Relaxed surfaces of MoNa2O4 (Fd-3m)

Miller indices refer to the conventional cell with roughly a = 9.1 Å. A slab's termination, or an adsorbate's site, needn't be the most stable one. Unless it was free, the lattice is the bulk crystal's, which may come from another functional.

A (310) slab (16 Mo, 32 Na and 64 O atoms), relaxed in r2SCAN:
112
Lattice="9.0672 0 0 0 14.3364 0 0 0 27.4458" pbc="T T F"
O 4.341 2.479 7.359
O 0.114 9.419 7.479
Na 0.063 4.348 8.011
O 2.272 4.273 8.106
O 2.058 11.379 8.069
Na 2.886 13.39 8.581
Mo 3.337 2.943 8.658
O 8.644 6.391 8.699
Na 1.827 6.552 8.665
Mo 1.122 10.048 8.713
O 5.03 13.708 8.796
O 2.339 1.519 9.177
O 2.231 8.698 9.273
O 6.986 1.287 9.536
O 6.663 8.365 9.455
Na 4.459 8.93 9.48
Na 0.123 1.509 9.685
O 4.392 3.557 9.983
Mo 7.717 7.084 10.038
O 0.072 10.689 10.039
Na 6.83 10.725 10.006
Mo 5.924 14.331 10.137
Na 6.709 3.457 10.186
O 0.035 3.705 10.241
O 4.505 10.94 10.406
O 6.714 5.766 10.708
O 6.925 12.996 10.785
O 2.077 5.646 10.89
Na 4.413 5.703 10.933
O 2.429 12.842 10.91
Na 0.135 12.798 11.025
O 8.829 7.711 11.277
O 4.797 0.625 11.385
Na 2.406 0.719 11.501
Mo 1.08 4.335 11.543
Na 2.217 7.961 11.502
Mo 3.421 11.552 11.637
O 4.608 7.939 11.656
O 9.021 0.756 11.807
O 2.117 3.032 12.147
Na 4.537 2.832 12.247
Na 9.032 9.986 12.23
O 2.374 10.237 12.218
O 6.687 9.869 12.282
O 6.925 2.702 12.388
O 0.077 4.944 12.867
Mo 5.656 8.592 12.938
Na 6.766 5.009 12.999
Na 6.795 12.149 12.992
O 4.409 12.191 12.969
Mo 7.949 1.419 13.058
O 4.414 5.041 13.107
O 0.114 12.216 13.232
O 6.669 7.297 13.616
O 6.929 0.134 13.725
O 2.396 7.034 13.72
Na 0.004 7.15 13.681
Na 4.537 0.018 13.765
O 2.135 14.207 13.83
O 4.647 9.288 14.214
O 8.947 2.127 14.339
Na 2.232 2.159 14.447
Mo 3.416 5.749 14.388
O 8.943 9.314 14.477
Na 2.262 9.356 14.454
Mo 1.122 12.913 14.508
O 4.61 2.224 14.578
O 2.392 4.466 15.058
Na 0.003 4.336 15.199
O 6.908 11.268 15.228
Na 4.498 11.518 15.216
O 2.153 11.635 15.164
O 6.651 4.136 15.299
O 4.487 6.412 15.639
Mo 7.954 9.953 15.809
O 0.074 13.565 15.79
Mo 5.614 2.833 15.903
Na 6.94 6.45 15.945
Na 6.75 13.544 15.944
O 0.264 6.543 16.061
O 4.295 13.794 16.169
Na 4.669 8.707 16.421
Na 8.946 1.465 16.513
O 6.963 8.663 16.536
O 6.611 1.522 16.555
O 2.181 1.402 16.737
O 2.391 8.509 16.661
O 9.039 10.565 17.039
O 4.568 3.463 17.204
Na 2.176 3.712 17.26
Mo 1.391 7.174 17.309
Mo 3.184 0.084 17.408
Na 2.297 10.78 17.44
O 4.606 10.815 17.407
O 8.926 3.611 17.462
Na 4.657 5.659 17.761
O 2.452 5.881 17.91
Na 8.992 12.575 17.966
O 2.129 13.139 17.99
O 6.765 12.807 18.172
O 6.872 5.649 18.268
O 0.497 7.797 18.65
O 4.11 0.778 18.747
Mo 5.656 11.457 18.733
Na 6.361 0.616 18.78
Mo 7.871 4.225 18.788
Na 7.419 8.115 18.865
O 6.806 2.895 19.34
Na 4.597 2.82 19.435
O 6.592 10.125 19.376
O 4.647 12.086 19.967
O 8.875 4.69 20.087

A (311) slab (8 Mo, 16 Na and 32 O atoms), relaxed in r2SCAN with the first 25 atoms held:
56
Lattice="6.4115 0 0 -3.2057 10.6322 0 0 0 26.7922" pbc="T T F"
O 4.809 0.297 11.379
O 0.155 5.753 11.445
O 3.051 5.753 11.445
Mo 1.603 9.182 11.687
Na 0 1.933 12.029
Na 3.206 1.933 12.029
Na -1.603 7.249 12.029
Mo 1.603 5.316 12.371
O 0.155 8.746 12.614
O 3.051 8.746 12.614
O 1.603 3.57 12.68
O 4.809 3.476 12.878
Na -1.603 10.149 13.396
O 1.603 6.189 13.914
O -1.603 6.096 14.113
O -0.155 0.92 14.179
O 3.361 0.92 14.179
Mo 4.809 4.35 14.421
Na 1.603 2.416 14.763
Na 0 7.733 14.763
Na 3.206 7.733 14.763
Mo 4.809 0.483 15.105
O -0.155 3.913 15.347
O 3.361 3.913 15.347
O 1.603 9.369 15.413
O 1.603 2.748 7.374
Na 1.603 9.39 8.057
O 1.603 5.306 8.607
O -3.044 10.549 8.581
O -0.162 10.549 8.581
Mo 1.603 3.528 8.894
Na 4.809 1.508 9.202
Na 0.133 6.774 9.476
Na 3.073 6.774 9.476
Mo -1.603 10.077 9.48
O -1.603 8.272 9.657
O 0.105 3.051 9.777
O 3.1 3.051 9.777
O 1.603 8.353 10.085
Na 4.809 4.284 10.842
O 1.603 0.27 11.035
O -1.603 9.349 15.502
Na 1.603 5.398 16.133
O 4.809 1.373 16.602
O 1.603 1.445 16.879
O -0.105 6.67 16.922
O 3.311 6.67 16.922
Mo -1.603 10.253 17.074
Na -0.144 2.735 17.528
Na 3.35 2.735 17.528
Mo -1.603 6.187 17.812
Na 1.603 8.425 17.766
O 4.809 4.405 18.043
O -0.194 9.813 17.976
O 3.4 9.813 17.976
O -1.603 6.928 19.345
